Relaxed crystal structures

Mo2O3 (P4/mbm), relaxed in r2SCAN:
{"group": "P4/mbm", "cell": {"a": 9.564, "c": 2.926}, "sites": [["Mo", "4g", 0.5993, 0.0993, 0], ["Mo", "4h", 0.1431, 0.6431, 0.5], ["O", "4h", 0.297, 0.797, 0.5], ["O", "8i", 0.0549, 0.7519, 0]]}

RuSi (P213), relaxed in r2SCAN:
{"group": "P2_13", "cell": {"a": 4.705}, "sites": [["Ru", "4a", 0.1207, 0.1207, 0.1207], ["Si", "4a", 0.4125, 0.4125, 0.4125]]}

BaLaTe4 (C2/m), relaxed in r2SCAN:
{"group": "C2/m", "cell": {"a": 16.375, "b": 6.281, "c": 10.964, "beta": 128.17}, "sites": [["Ba", "4i", 0.1026, 0, 0.3048], ["La", "4i", 0.369, 0, 0.241], ["Te", "4i", 0.095, 0, 0.646], ["Te", "4i", 0.3794, 0, 0.5499], ["Te", "8j", 0.138, 0.2529, 0.0374]]}

BaLaTe4 (Pmma), relaxed in r2SCAN:
{"group": "Pmma", "cell": {"a": 6.514, "b": 6.494, "c": 9.833}, "sites": [["Ba", "2e", 0.25, 0, 0.2844], ["La", "2f", 0.25, 0.5, 0.7094], ["Te", "2e", 0.25, 0, 0.644], ["Te", "2f", 0.25, 0.5, 0.3754], ["Te", "4g", 0, 0.2623, 0]]}

Ba6Al2O8(O2) (I4/m), relaxed in r2SCAN:
{"group": "I4/m", "cell": {"a": 7.386, "c": 11.579}, "sites": [["Ba", "4e", 0, 0, 0.2298], ["Ba", "8h", 0.186, 0.3366, 0], ["Al", "4d", 0, 0.5, 0.25], ["O", "4e", 0, 0, 0.4377], ["O", "16i", 0.0889, 0.6655, 0.1504]]}

Rh2O3 (R-3c), no spin, relaxed in r2SCAN:
{"group": "R-3c", "cell": {"a": 5.139, "c": 13.88}, "sites": [["Rh", "12c", 0, 0, 0.349], ["O", "18e", 0.2998, 0, 0.25]]}

BaTe (Fm-3m), no spin, relaxed in r2SCAN:
{"group": "Fm-3m", "cell": {"a": 7.063}, "sites": [["Ba", "4a", 0, 0, 0], ["Te", "4b", 0.5, 0.5, 0.5]]}
